Relaxed surfaces of Ge2Ti3Sb2GaTe (P-4m2)

Miller indices refer to the conventional cell with roughly a = 3.7 Å, c = 25.1 Å. A slab's termination, or an adsorbate's site, needn't be the most stable one. Unless it was free, the lattice is the bulk crystal's, which may come from another functional.

A (001) slab (2 Ga, 4 Ge, 4 Sb, 2 Te and 6 Ti atoms), relaxed in RPBE:
18
Lattice="3.7649 0 0 0 3.7649 0 0 0 37.6797" pbc="T T F"
Te 0 1.882 7.218
Ti 1.882 0 8.365
Ga 0 0 10.493
Ge 1.882 1.882 10.492
Ti 0 1.882 12.591
Sb 1.882 0 13.641
Sb 0 1.882 15.626
Ti 1.882 0 16.779
Ge 0 0 18.84
Ge 1.882 1.882 18.84
Ti 0 1.882 20.901
Sb 1.882 0 22.054
Sb 0 1.882 24.038
Ti 1.882 0 25.089
Ga 0 0 27.186
Ge 1.882 1.882 27.188
Ti 0 1.882 29.314
Te 1.882 0 30.462

A (001) slab with Cl added as an adsorbate (1 Cl, 8 Ga, 16 Ge, 16 Sb, 8 Te and 24 Ti atoms), relaxed in RPBE with the first 40 atoms held:
73
Lattice="7.5298 0 0 0 7.5298 0 0 0 37.6797" pbc="T T F"
Te 0 1.882 5.968
Te 3.765 1.882 5.968
Te 0 5.647 5.968
Te 3.765 5.647 5.968
Ti 1.882 0 7.115
Ti 5.647 0 7.115
Ti 1.882 3.765 7.115
Ti 5.647 3.765 7.115
Ga 0 0 9.243
Ga 3.765 0 9.243
Ge 1.882 1.882 9.242
Ge 5.647 1.882 9.242
Ga 0 3.765 9.243
Ga 3.765 3.765 9.243
Ge 1.882 5.647 9.242
Ge 5.647 5.647 9.242
Ti 0 1.882 11.341
Ti 3.765 1.882 11.341
Ti 0 5.647 11.341
Ti 3.765 5.647 11.341
Sb 1.882 0 12.391
Sb 5.647 0 12.391
Sb 1.882 3.765 12.391
Sb 5.647 3.765 12.391
Sb 0 1.882 14.376
Sb 3.765 1.882 14.376
Sb 0 5.647 14.376
Sb 3.765 5.647 14.376
Ti 1.882 0 15.529
Ti 5.647 0 15.529
Ti 1.882 3.765 15.529
Ti 5.647 3.765 15.529
Ge 0 0 17.59
Ge 3.765 0 17.59
Ge 1.882 1.882 17.59
Ge 5.647 1.882 17.59
Ge 0 3.765 17.59
Ge 3.765 3.765 17.59
Ge 1.882 5.647 17.59
Ge 5.647 5.647 17.59
Ti 0 1.882 19.652
Ti 3.765 1.882 19.651
Ti 0 5.647 19.651
Ti 3.765 5.647 19.651
Sb 1.884 -0.001 20.805
Sb 5.646 -0.001 20.805
Sb 1.884 3.766 20.805
Sb 5.646 3.766 20.805
Sb 0 1.882 22.79
Sb 3.765 1.882 22.801
Sb 0 5.647 22.786
Sb 3.765 5.647 22.817
Ti 1.871 0.005 23.845
Ti 5.659 0.005 23.845
Ti 1.871 3.76 23.845
Ti 5.659 3.76 23.845
Ga 3.765 0.023 25.902
Ga 3.765 3.742 25.902
Ge 1.879 5.647 25.92
Ge 5.651 5.647 25.92
Ga 0 0.005 25.964
Ge 1.87 1.882 25.968
Ge 5.66 1.882 25.968
Ga 0 3.76 25.964
Ti 3.765 5.647 27.977
Ti 3.765 1.882 28.076
Ti 0 5.647 28.084
Ti 0 1.882 28.248
Te 1.947 3.827 29.153
Te 5.582 3.827 29.153
Te 1.947 7.468 29.153
Te 5.582 7.468 29.153
Cl 0 1.882 30.82
